Relaxed structures from a DFT study of an adlayer of (CH3)3CN on Si-terminated tetragonal WSi2(112)

They can include metastable forms and reference structures, such as a clean host or a free molecule. Learned potentials proposed many of the starting structures, and made any amorphous part.

A slab (C12H27N3Si60W24), relaxed in rev-vdW-DF2 with the first 48 atoms held:
126
Lattice="12.8777 0 0 -3.2607 9.6582 0 0 0 27.5" pbc="T T F"
Si 3.079 3.092 6
Si 9.518 3.092 6
Si -0.154 6.311 6
Si 6.285 6.311 6
Si 3.051 9.531 6
Si 9.49 9.531 6
Si 5.51 2.3 6.67
Si 11.949 2.3 6.67
Si 2.276 5.519 6.67
Si 8.715 5.519 6.67
Si -0.957 8.739 6.67
Si 5.482 8.739 6.67
W 1.479 1.485 7.322
W 7.918 1.485 7.322
W 4.685 4.705 7.322
W 11.124 4.705 7.322
W 1.451 7.924 7.322
W 7.89 7.924 7.322
Si 3.887 0.671 7.973
Si 10.326 0.671 7.973
Si 0.654 3.89 7.973
Si 7.093 3.89 7.973
Si 3.86 7.109 7.973
Si 10.299 7.109 7.973
Si 3.085 3.098 8.643
Si 9.524 3.098 8.643
Si -0.148 6.317 8.643
Si 6.29 6.317 8.643
Si 3.057 9.537 8.643
Si 9.496 9.537 8.643
W 5.493 2.283 9.294
W 11.932 2.283 9.294
W 2.26 5.503 9.294
W 8.699 5.503 9.294
W -0.973 8.722 9.294
W 5.465 8.722 9.294
Si 1.462 1.468 9.946
Si 7.901 1.468 9.946
Si 4.668 4.688 9.946
Si 11.107 4.688 9.946
Si 1.435 7.907 9.946
Si 7.874 7.907 9.946
Si 3.893 0.676 10.616
Si 10.332 0.676 10.616
Si 0.66 3.896 10.616
Si 7.099 3.896 10.616
Si 3.866 7.115 10.616
Si 10.304 7.115 10.616
W 3.072 3.083 11.278
W 9.517 3.105 11.306
W -0.156 6.309 11.289
W 6.282 6.314 11.296
W 3.048 9.522 11.31
W 9.501 9.52 11.318
Si 5.498 2.308 11.912
Si 11.924 2.314 11.88
Si 2.272 5.507 11.882
Si 8.731 5.489 11.858
Si -0.957 8.726 11.903
Si 5.447 8.727 11.909
Si 11.117 4.739 12.638
Si 1.488 1.504 12.706
Si 7.882 1.474 12.677
Si 4.68 4.691 12.704
Si 1.477 7.896 12.691
Si 7.889 7.918 12.664
W 10.323 0.703 13.147
W 3.899 0.685 13.16
W 0.664 3.916 13.195
W 7.153 3.938 13.199
W 3.884 7.095 13.216
W 10.326 7.12 13.211
Si 6.234 0.082 13.917
Si 12.676 0.058 13.869
Si 3.111 3.032 13.898
Si -0.167 6.293 13.9
Si 6.222 6.318 13.937
Si 9.303 2.803 14.217
Si 8.585 5.711 14.284
Si 11.834 2.472 14.427
Si 2.406 5.37 14.386
Si -0.669 8.628 14.401
Si 5.716 8.668 14.42
Si 5.542 2.41 14.496
N 3.941 8.596 14.943
N -2.434 8.683 14.935
N 10.509 2.949 15.537
H 1.808 7.327 16.157
H 8.351 7.53 16.302
H 1.578 9.087 16.35
H 8.083 9.289 16.307
H -0.893 5.048 16.388
C 3.66 8.44 16.435
C -2.692 8.691 16.438
H 0.536 1.224 16.483
H 4.187 6.319 16.512
H 9.254 5.185 16.648
H -2.155 6.611 16.641
H 6.817 0.949 16.732
C 2.17 8.222 16.686
C 8.7 8.483 16.73
H 2.13 0.515 16.81
H 8.447 0.251 16.926
C 10.579 3.461 16.93
H 5.543 7.419 16.887
C 1.049 0.386 16.981
H -0.128 3.594 17.037
C 4.457 7.265 17.005
H -0.803 7.723 16.964
C 7.376 0.08 17.115
H 8.421 3.684 17.111
C -1.004 4.255 17.138
C -1.889 7.572 17.09
C 9.333 4.28 17.272
H 11.454 1.59 17.64
H 9.678 1.66 17.775
H 1.995 8.08 17.764
H 8.534 8.455 17.819
C 10.603 2.243 17.873
H 0.856 0.451 18.063
H -0.98 4.704 18.144
H 4.245 7.172 18.081
H 7.219 0.017 18.203
H -2.104 7.534 18.169
H 9.364 4.598 18.326
H 10.698 2.575 18.92

A slab (C16H36N4Si60W24), relaxed in rev-vdW-DF2 with the first 48 atoms held:
140
Lattice="12.8777 0 0 -3.2607 9.6582 0 0 0 27.5" pbc="T T F"
Si 3.079 3.092 6
Si 9.518 3.092 6
Si -0.154 6.311 6
Si 6.285 6.311 6
Si 3.051 9.531 6
Si 9.49 9.531 6
Si 5.51 2.3 6.67
Si 11.949 2.3 6.67
Si 2.276 5.519 6.67
Si 8.715 5.519 6.67
Si -0.957 8.739 6.67
Si 5.482 8.739 6.67
W 1.479 1.485 7.322
W 7.918 1.485 7.322
W 4.685 4.705 7.322
W 11.124 4.705 7.322
W 1.451 7.924 7.322
W 7.89 7.924 7.322
Si 3.887 0.671 7.973
Si 10.326 0.671 7.973
Si 0.654 3.89 7.973
Si 7.093 3.89 7.973
Si 3.86 7.109 7.973
Si 10.299 7.109 7.973
Si 3.085 3.098 8.643
Si 9.524 3.098 8.643
Si -0.148 6.317 8.643
Si 6.29 6.317 8.643
Si 3.057 9.537 8.643
Si 9.496 9.537 8.643
W 5.493 2.283 9.294
W 11.932 2.283 9.294
W 2.26 5.503 9.294
W 8.699 5.503 9.294
W -0.973 8.722 9.294
W 5.465 8.722 9.294
Si 1.462 1.468 9.946
Si 7.901 1.468 9.946
Si 4.668 4.688 9.946
Si 11.107 4.688 9.946
Si 1.435 7.907 9.946
Si 7.874 7.907 9.946
Si 3.893 0.676 10.616
Si 10.332 0.676 10.616
Si 0.66 3.896 10.616
Si 7.099 3.896 10.616
Si 3.866 7.115 10.616
Si 10.304 7.115 10.616
W 3.075 3.099 11.307
W 9.513 3.099 11.307
W -0.158 6.305 11.304
W 6.281 6.305 11.304
W 3.055 9.518 11.31
W 9.493 9.518 11.31
Si 5.478 2.318 11.888
Si 11.917 2.318 11.888
Si 2.289 5.484 11.857
Si 8.728 5.484 11.857
Si -0.978 8.724 11.905
Si 5.461 8.723 11.905
Si 1.468 1.477 12.647
Si 7.907 1.477 12.646
Si 4.685 4.719 12.647
Si 11.124 4.719 12.647
Si 1.463 7.918 12.665
Si 7.902 7.918 12.665
W 3.888 0.7 13.137
W 10.327 0.7 13.137
W 0.701 3.914 13.234
W 7.14 3.914 13.234
W 3.885 7.107 13.226
W 10.324 7.107 13.226
Si 6.248 0.104 13.887
Si 12.687 0.104 13.888
Si -0.211 6.317 13.93
Si 6.227 6.317 13.931
Si 2.873 2.769 14.257
Si 9.312 2.769 14.257
Si 2.178 5.653 14.28
Si 8.617 5.653 14.279
Si -0.685 8.672 14.417
Si 5.753 8.672 14.417
Si 5.42 2.455 14.454
Si 11.858 2.455 14.455
N -2.458 8.668 14.934
N 3.981 8.669 14.934
N 4.092 2.91 15.576
N 10.53 2.909 15.577
H 1.881 7.482 16.277
H 8.326 7.472 16.279
H 1.608 9.241 16.303
H 8.047 9.23 16.303
H -0.862 5.024 16.385
H 5.567 5.035 16.382
C -2.725 8.646 16.432
C 3.711 8.65 16.432
H 0.459 1.176 16.521
H 6.909 1.181 16.513
H -2.144 6.576 16.603
H 4.272 6.577 16.614
H 2.821 5.143 16.659
H 9.274 5.152 16.66
C 2.227 8.432 16.718
C 8.669 8.423 16.719
H 2.072 0.48 16.777
H 8.515 0.475 16.778
C 1.001 0.338 16.989
C 7.443 0.341 16.987
C 4.177 3.444 16.961
C 10.615 3.443 16.962
H -0.1 3.572 17.041
H 6.339 3.586 17.033
H -0.825 7.71 16.973
H 5.607 7.7 16.965
C -0.968 4.24 17.146
C 5.467 4.249 17.142
C -1.909 7.533 17.077
C 4.521 7.535 17.079
H 2.029 3.641 17.177
H 8.468 3.654 17.17
C 2.93 4.258 17.305
C 9.373 4.265 17.304
H 5.074 1.591 17.692
H 11.491 1.577 17.688
H 2.059 8.389 17.806
H 8.501 8.38 17.807
H 3.304 1.658 17.877
H 9.723 1.671 17.884
C 4.228 2.248 17.932
C 10.656 2.246 17.933
H 0.846 0.384 18.079
H 7.284 0.391 18.076
H -0.929 4.699 18.147
H 5.507 4.706 18.144
H -2.143 7.466 18.151
H 4.295 7.479 18.155
H 2.973 4.603 18.351
H 9.414 4.605 18.351
H 4.35 2.607 18.967
H 10.79 2.603 18.967

A slab (C16H36N4Si60W24), relaxed in rev-vdW-DF2 with the first 48 atoms held:
140
Lattice="12.8777 0 0 -3.2607 9.6582 0 0 0 27.5" pbc="T T F"
Si 3.079 3.092 6
Si 9.518 3.092 6
Si -0.154 6.311 6
Si 6.285 6.311 6
Si 3.051 9.531 6
Si 9.49 9.531 6
Si 5.51 2.3 6.67
Si 11.949 2.3 6.67
Si 2.276 5.519 6.67
Si 8.715 5.519 6.67
Si -0.957 8.739 6.67
Si 5.482 8.739 6.67
W 1.479 1.485 7.322
W 7.918 1.485 7.322
W 4.685 4.705 7.322
W 11.124 4.705 7.322
W 1.451 7.924 7.322
W 7.89 7.924 7.322
Si 3.887 0.671 7.973
Si 10.326 0.671 7.973
Si 0.654 3.89 7.973
Si 7.093 3.89 7.973
Si 3.86 7.109 7.973
Si 10.299 7.109 7.973
Si 3.085 3.098 8.643
Si 9.524 3.098 8.643
Si -0.148 6.317 8.643
Si 6.29 6.317 8.643
Si 3.057 9.537 8.643
Si 9.496 9.537 8.643
W 5.493 2.283 9.294
W 11.932 2.283 9.294
W 2.26 5.503 9.294
W 8.699 5.503 9.294
W -0.973 8.722 9.294
W 5.465 8.722 9.294
Si 1.462 1.468 9.946
Si 7.901 1.468 9.946
Si 4.668 4.688 9.946
Si 11.107 4.688 9.946
Si 1.435 7.907 9.946
Si 7.874 7.907 9.946
Si 3.893 0.676 10.616
Si 10.332 0.676 10.616
Si 0.66 3.896 10.616
Si 7.099 3.896 10.616
Si 3.866 7.115 10.616
Si 10.304 7.115 10.616
W 3.075 3.098 11.308
W 9.513 3.1 11.306
W -0.158 6.301 11.305
W 6.281 6.308 11.304
W 3.054 9.518 11.313
W 9.494 9.519 11.308
Si 5.476 2.32 11.894
Si 11.918 2.316 11.882
Si 2.289 5.483 11.86
Si 8.728 5.484 11.857
Si -0.975 8.721 11.904
Si 5.459 8.725 11.908
Si 1.471 1.477 12.643
Si 7.905 1.478 12.645
Si 4.686 4.719 12.648
Si 11.122 4.72 12.646
Si 1.464 7.916 12.665
Si 7.899 7.92 12.666
W 3.887 0.695 13.131
W 10.328 0.708 13.143
W 0.699 3.906 13.238
W 7.139 3.918 13.229
W 3.884 7.104 13.226
W 10.324 7.111 13.227
Si 6.247 0.111 13.897
Si 12.679 0.086 13.874
Si -0.21 6.318 13.93
Si 6.225 6.317 13.933
Si 2.886 2.767 14.248
Si 9.293 2.771 14.266
Si 2.176 5.65 14.285
Si 8.613 5.66 14.277
Si 11.832 2.478 14.447
Si -0.682 8.675 14.417
Si 5.748 8.671 14.418
Si 5.441 2.437 14.462
N -2.455 8.678 14.934
N 3.977 8.665 14.936
N 4.099 2.896 15.571
N 10.517 2.927 15.581
H 1.852 7.517 16.269
H 8.326 7.499 16.283
H 1.619 9.281 16.31
H 8.046 9.257 16.304
H 5.534 5.047 16.367
H -0.881 5.056 16.368
C 3.708 8.639 16.434
C -2.726 8.675 16.432
H 0.451 1.206 16.491
H 6.978 1.171 16.525
H -2.149 6.607 16.636
H 4.205 6.55 16.604
H 2.779 5.09 16.668
H 9.265 5.181 16.653
C 2.219 8.454 16.718
C 8.669 8.451 16.72
H 8.556 0.411 16.812
H 2.066 0.52 16.757
C 7.476 0.312 17.002
C 0.996 0.376 16.971
C 4.184 3.427 16.957
C 10.606 3.473 16.961
H -0.108 3.61 17.023
H 6.342 3.617 17.015
H 5.576 7.63 16.952
H -0.824 7.745 16.978
C -0.978 4.274 17.133
C 5.457 4.261 17.13
C 4.487 7.497 17.072
C -1.908 7.572 17.092
H 2.034 3.566 17.19
H 8.458 3.686 17.171
C 2.919 4.208 17.312
C 9.364 4.296 17.301
H 5.136 1.6 17.681
H 11.486 1.614 17.7
H 2.049 8.406 17.805
H 8.502 8.412 17.809
H 3.366 1.615 17.872
H 9.718 1.706 17.895
C 4.273 2.231 17.924
C 10.65 2.283 17.94
H 0.84 0.436 18.06
H 7.303 0.362 18.089
H -0.933 4.737 18.132
H 5.493 4.721 18.131
H 4.265 7.444 18.149
H -2.136 7.525 18.168
H 9.406 4.643 18.345
H 2.96 4.552 18.358
H 4.389 2.591 18.96
H 10.784 2.648 18.972

A slab (C16H36N4Si60W24), relaxed in rev-vdW-DF2 with the first 48 atoms held:
140
Lattice="12.8777 0 0 -3.2607 9.6582 0 0 0 27.5" pbc="T T F"
Si 3.079 3.092 6
Si 9.518 3.092 6
Si -0.154 6.311 6
Si 6.285 6.311 6
Si 3.051 9.531 6
Si 9.49 9.531 6
Si 5.51 2.3 6.67
Si 11.949 2.3 6.67
Si 2.276 5.519 6.67
Si 8.715 5.519 6.67
Si -0.957 8.739 6.67
Si 5.482 8.739 6.67
W 1.479 1.485 7.322
W 7.918 1.485 7.322
W 4.685 4.705 7.322
W 11.124 4.705 7.322
W 1.451 7.924 7.322
W 7.89 7.924 7.322
Si 3.887 0.671 7.973
Si 10.326 0.671 7.973
Si 0.654 3.89 7.973
Si 7.093 3.89 7.973
Si 3.86 7.109 7.973
Si 10.299 7.109 7.973
Si 3.085 3.098 8.643
Si 9.524 3.098 8.643
Si -0.148 6.317 8.643
Si 6.29 6.317 8.643
Si 3.057 9.537 8.643
Si 9.496 9.537 8.643
W 5.493 2.283 9.294
W 11.932 2.283 9.294
W 2.26 5.503 9.294
W 8.699 5.503 9.294
W -0.973 8.722 9.294
W 5.465 8.722 9.294
Si 1.462 1.468 9.946
Si 7.901 1.468 9.946
Si 4.668 4.688 9.946
Si 11.107 4.688 9.946
Si 1.435 7.907 9.946
Si 7.874 7.907 9.946
Si 3.893 0.676 10.616
Si 10.332 0.676 10.616
Si 0.66 3.896 10.616
Si 7.099 3.896 10.616
Si 3.866 7.115 10.616
Si 10.304 7.115 10.616
W 3.07 3.103 11.312
W 9.522 3.09 11.303
W -0.16 6.314 11.303
W 6.282 6.309 11.303
W 3.064 9.522 11.313
W 9.48 9.509 11.298
Si 5.479 2.312 11.884
Si 11.907 2.314 11.864
Si 2.296 5.496 11.862
Si 8.708 5.5 11.888
Si -0.989 8.718 11.91
Si 5.486 8.721 11.918
Si 7.905 1.489 12.607
Si 4.678 4.732 12.646
Si 11.14 4.702 12.629
Si 1.439 1.459 12.674
Si 1.454 7.919 12.667
Si 7.907 7.892 12.688
W 3.884 0.714 13.149
W 10.334 0.715 13.194
W 7.128 3.911 13.189
W 0.713 3.952 13.181
W 3.885 7.115 13.209
W 10.312 7.068 13.258
Si 6.23 0.032 13.859
Si -0.213 6.323 13.932
Si 6.267 6.278 13.936
Si 9.413 9.634 13.865
Si 2.879 2.82 14.204
Si 9.236 2.8 14.228
Si -0.697 2.248 14.291
Si 2.153 5.701 14.302
Si 5.407 2.504 14.439
Si 5.789 8.606 14.429
Si -0.719 8.681 14.408
Si 8.959 5.26 14.47
N 3.998 8.652 14.928
N -2.459 8.653 14.982
N 4.065 2.935 15.55
N 9.475 3.942 15.588
H -1.077 5.132 16.219
H 1.801 7.538 16.201
H 8.448 7.338 16.296
H 7.995 9.052 16.33
H 1.618 9.308 16.29
H 5.502 5.046 16.424
C 3.689 8.607 16.418
H 7.049 1.134 16.511
C -2.741 8.706 16.474
H 1.749 0.842 16.617
H -0.001 1.179 16.59
H 4.135 6.506 16.56
H -0.622 3.494 16.654
H 2.711 5.079 16.698
C 2.191 8.453 16.677
H 10.462 1.746 16.784
H -1.801 6.776 16.768
C 8.689 8.31 16.754
H 8.565 0.294 16.905
C 10.123 3.9 16.932
C -1.277 4.329 16.941
H 5.523 7.548 16.95
C 7.473 0.251 17.02
C 0.767 0.483 16.963
C 4.13 3.42 16.951
H 6.29 3.595 17.042
C 4.43 7.438 17.05
H -0.725 8.155 17.088
H 1.971 3.539 17.179
C 5.406 4.242 17.164
C -1.76 7.783 17.189
C 2.855 4.181 17.321
C 10.032 2.476 17.488
H 9.304 5.847 17.511
H 5.103 1.588 17.628
H 8.985 2.21 17.678
H 3.328 1.546 17.758
H 8.511 8.246 17.839
H 2.012 8.38 17.762
C 4.214 2.184 17.87
H 8.242 4.467 17.864
H -0.979 4.669 17.946
C 9.288 4.807 17.851
H 7.231 0.31 18.093
H 0.745 0.515 18.064
H 4.188 7.371 18.122
H 5.43 4.675 18.177
H -1.997 7.729 18.263
H 10.587 2.409 18.437
H 2.892 4.5 18.375
H 4.287 2.501 18.923
H 9.683 4.775 18.88

A slab (C16H36N4Si60W24), relaxed in rev-vdW-DF2 with the first 48 atoms held:
140
Lattice="12.8777 0 0 -3.2607 9.6582 0 0 0 27.5" pbc="T T F"
Si 3.079 3.092 6
Si 9.518 3.092 6
Si -0.154 6.311 6
Si 6.285 6.311 6
Si 3.051 9.531 6
Si 9.49 9.531 6
Si 5.51 2.3 6.67
Si 11.949 2.3 6.67
Si 2.276 5.519 6.67
Si 8.715 5.519 6.67
Si -0.957 8.739 6.67
Si 5.482 8.739 6.67
W 1.479 1.485 7.322
W 7.918 1.485 7.322
W 4.685 4.705 7.322
W 11.124 4.705 7.322
W 1.451 7.924 7.322
W 7.89 7.924 7.322
Si 3.887 0.671 7.973
Si 10.326 0.671 7.973
Si 0.654 3.89 7.973
Si 7.093 3.89 7.973
Si 3.86 7.109 7.973
Si 10.299 7.109 7.973
Si 3.085 3.098 8.643
Si 9.524 3.098 8.643
Si -0.148 6.317 8.643
Si 6.29 6.317 8.643
Si 3.057 9.537 8.643
Si 9.496 9.537 8.643
W 5.493 2.283 9.294
W 11.932 2.283 9.294
W 2.26 5.503 9.294
W 8.699 5.503 9.294
W -0.973 8.722 9.294
W 5.465 8.722 9.294
Si 1.462 1.468 9.946
Si 7.901 1.468 9.946
Si 4.668 4.688 9.946
Si 11.107 4.688 9.946
Si 1.435 7.907 9.946
Si 7.874 7.907 9.946
Si 3.893 0.676 10.616
Si 10.332 0.676 10.616
Si 0.66 3.896 10.616
Si 7.099 3.896 10.616
Si 3.866 7.115 10.616
Si 10.304 7.115 10.616
W 3.072 3.096 11.306
W 9.513 3.099 11.309
W -0.158 6.315 11.305
W 6.279 6.291 11.31
W 3.064 9.526 11.318
W 9.493 9.517 11.321
Si 5.484 2.304 11.876
Si 11.914 2.322 11.903
Si 2.285 5.483 11.855
Si 8.725 5.479 11.859
Si -0.984 8.73 11.913
Si 5.472 8.716 11.898
Si 1.457 1.476 12.643
Si 7.915 1.484 12.617
Si 4.672 4.718 12.644
Si 11.125 4.72 12.642
Si 1.443 7.908 12.656
Si 7.911 7.912 12.663
W 10.331 0.685 13.117
W 3.901 0.728 13.173
W 0.689 3.931 13.219
W 3.887 7.118 13.217
W 10.322 7.095 13.229
W 7.128 3.883 13.264
Si 2.914 9.596 13.847
Si 12.69 0.14 13.931
Si -0.22 6.313 13.947
Si 6.235 6.321 13.929
Si 9.322 2.758 14.202
Si 2.787 2.777 14.275
Si 8.616 5.637 14.29
Si 2.18 5.656 14.27
Si -0.697 8.667 14.421
Si 5.775 8.686 14.394
Si 11.895 2.429 14.482
Si 5.283 2.597 14.453
N -2.46 8.659 14.947
N 4.025 8.705 14.951
N 10.503 2.905 15.535
N 3.973 2.971 15.621
H 4.447 5.586 16.212
H 1.667 8.247 16.223
H 8.331 7.441 16.286
H 8.071 9.2 16.305
H 7.614 1.172 16.448
C -2.712 8.601 16.447
H 5.849 0.885 16.492
H -0.916 4.932 16.537
H -2.153 6.52 16.55
C 3.776 8.728 16.456
H 0.502 1.127 16.587
H 2.013 4.628 16.627
H 5.853 4.638 16.747
H 9.227 5.119 16.697
H 2.685 6.847 16.665
C 8.681 8.388 16.729
H 5.388 7.272 16.815
C 2.532 7.922 16.825
H 2.107 0.412 16.866
C 6.82 0.528 16.859
C 10.505 3.353 16.949
C 1.028 0.274 17.047
C 3.942 3.624 16.958
H 8.344 3.616 17.04
C 4.802 4.881 16.976
H -0.824 7.627 16.968
C -1.911 7.458 17.059
H 5.83 8.962 17.148
H -0.22 3.436 17.168
C 5.016 8.224 17.206
C 2.494 3.94 17.339
C -1.08 4.115 17.252
C 9.26 4.182 17.275
H 1.9 3.015 17.358
H 11.327 1.446 17.625
H 9.547 1.52 17.654
C 10.466 2.094 17.838
H 8.505 8.347 17.816
H 4 1.665 17.936
H 5.573 2.513 17.883
H 2.291 8.081 17.889
H 6.821 0.618 17.956
C 4.492 2.647 18.008
H 4.763 5.362 17.965
H 0.848 0.293 18.133
H -2.153 7.357 18.129
H 2.456 4.401 18.339
H 9.249 4.442 18.345
H -1.093 4.526 18.275
H 4.766 8.083 18.27
H 10.497 2.373 18.904
H 4.319 3.053 19.017

A slab (C20H45N5Si60W24), relaxed in rev-vdW-DF2 with the first 48 atoms held:
154
Lattice="12.8777 0 0 -3.2607 9.6582 0 0 0 27.5" pbc="T T F"
Si 3.079 3.092 6
Si 9.518 3.092 6
Si -0.154 6.311 6
Si 6.285 6.311 6
Si 3.051 9.531 6
Si 9.49 9.531 6
Si 5.51 2.3 6.67
Si 11.949 2.3 6.67
Si 2.276 5.519 6.67
Si 8.715 5.519 6.67
Si -0.957 8.739 6.67
Si 5.482 8.739 6.67
W 1.479 1.485 7.322
W 7.918 1.485 7.322
W 4.685 4.705 7.322
W 11.124 4.705 7.322
W 1.451 7.924 7.322
W 7.89 7.924 7.322
Si 3.887 0.671 7.973
Si 10.326 0.671 7.973
Si 0.654 3.89 7.973
Si 7.093 3.89 7.973
Si 3.86 7.109 7.973
Si 10.299 7.109 7.973
Si 3.085 3.098 8.643
Si 9.524 3.098 8.643
Si -0.148 6.317 8.643
Si 6.29 6.317 8.643
Si 3.057 9.537 8.643
Si 9.496 9.537 8.643
W 5.493 2.283 9.294
W 11.932 2.283 9.294
W 2.26 5.503 9.294
W 8.699 5.503 9.294
W -0.973 8.722 9.294
W 5.465 8.722 9.294
Si 1.462 1.468 9.946
Si 7.901 1.468 9.946
Si 4.668 4.688 9.946
Si 11.107 4.688 9.946
Si 1.435 7.907 9.946
Si 7.874 7.907 9.946
Si 3.893 0.676 10.616
Si 10.332 0.676 10.616
Si 0.66 3.896 10.616
Si 7.099 3.896 10.616
Si 3.866 7.115 10.616
Si 10.304 7.115 10.616
W 3.075 3.103 11.31
W 9.516 3.103 11.314
W -0.153 6.302 11.299
W 6.289 6.311 11.322
W 3.068 9.52 11.312
W 9.48 9.537 11.285
Si 5.523 2.303 11.852
Si 11.923 2.318 11.859
Si 2.284 5.503 11.885
Si 8.719 5.537 11.925
Si -0.97 8.733 11.901
Si 5.465 8.747 11.911
Si 1.483 1.449 12.685
Si 7.925 1.514 12.71
Si 4.683 4.724 12.723
Si 11.161 4.715 12.686
Si 1.405 7.913 12.724
Si 7.903 7.955 12.652
W 3.883 0.668 13.151
W 10.328 0.687 13.173
W 0.654 3.898 13.183
W 7.135 3.905 13.195
W 3.848 7.107 13.208
W 10.319 7.177 13.177
Si 3.218 2.972 13.872
Si 9.494 3.288 13.901
Si -0.215 6.275 13.946
Si 6.207 6.479 13.875
Si 9.433 9.458 13.929
Si 2.938 9.657 13.861
Si -0.677 2.104 14.275
Si 5.543 2.333 14.305
Si 2.127 5.634 14.366
Si 5.649 8.704 14.437
Si 8.972 5.537 14.474
Si -0.815 8.806 14.684
N 10.511 2.191 14.922
N 2.235 3.905 15.045
N 7.191 5.43 14.959
N 3.894 8.705 15.047
H 8.113 2.435 15.907
H 4.783 4.88 15.9
H 8.539 0.747 16.114
H 1.288 1.462 16.065
H 4.944 6.617 16.141
H 1.535 7.685 16.183
N -0.725 8.918 16.316
H 4.879 0.247 16.408
C 10.19 2.057 16.393
H 0.122 2.821 16.355
C 6.78 5.487 16.434
H 2.959 6.603 16.408
H 7.438 7.57 16.437
H 3.525 1.697 16.495
C 8.718 1.748 16.507
C 2.167 3.4 16.506
C 5.273 5.647 16.515
C 3.424 8.691 16.535
H 7.471 9.628 16.477
H 6.378 1.218 16.638
C 1.075 2.369 16.65
H 10.082 4.236 16.599
H -1.94 6.435 16.584
C 2.476 7.529 16.732
H 4.361 3.268 16.759
H 6.6 3.364 16.843
C 5.866 0.282 16.889
H 9.589 8.575 16.928
C 10.958 0.902 17.012
H 12.036 1.055 16.977
C 3.453 2.692 16.955
H 5.58 8.468 17.037
C 10.537 3.373 17.108
H 11.615 3.563 17.144
H 1.07 5.191 17.072
H -0.232 6.395 17.05
H 8.599 6.43 17.145
C 7.528 6.667 17.058
H 8.199 4.061 17.241
C 7.126 4.245 17.231
C -1.225 6.739 17.364
C 1.864 4.545 17.464
C -1.223 8.266 17.512
C 4.608 8.562 17.534
H 8.388 1.786 17.554
H 4.943 5.539 17.559
H 0.997 2.07 17.706
H 2.752 5.149 17.674
H 2.232 7.425 17.799
C -2.663 8.698 17.822
H 5.689 0.277 17.977
H 3.388 2.536 18.045
H 0.571 0.09 18.136
H 10.666 0.782 18.068
H 10.172 3.343 18.147
H 7.146 6.887 18.067
H 4.479 7.68 18.173
H 4.663 9.438 18.191
H 6.803 4.403 18.273
H -1.491 6.234 18.309
H 1.514 4.131 18.422
H 9.788 8.092 18.64
H 0.665 8.295 18.636
C -0.362 8.671 18.727
H 2.943 0.11 18.803
H -0.793 8.271 19.659
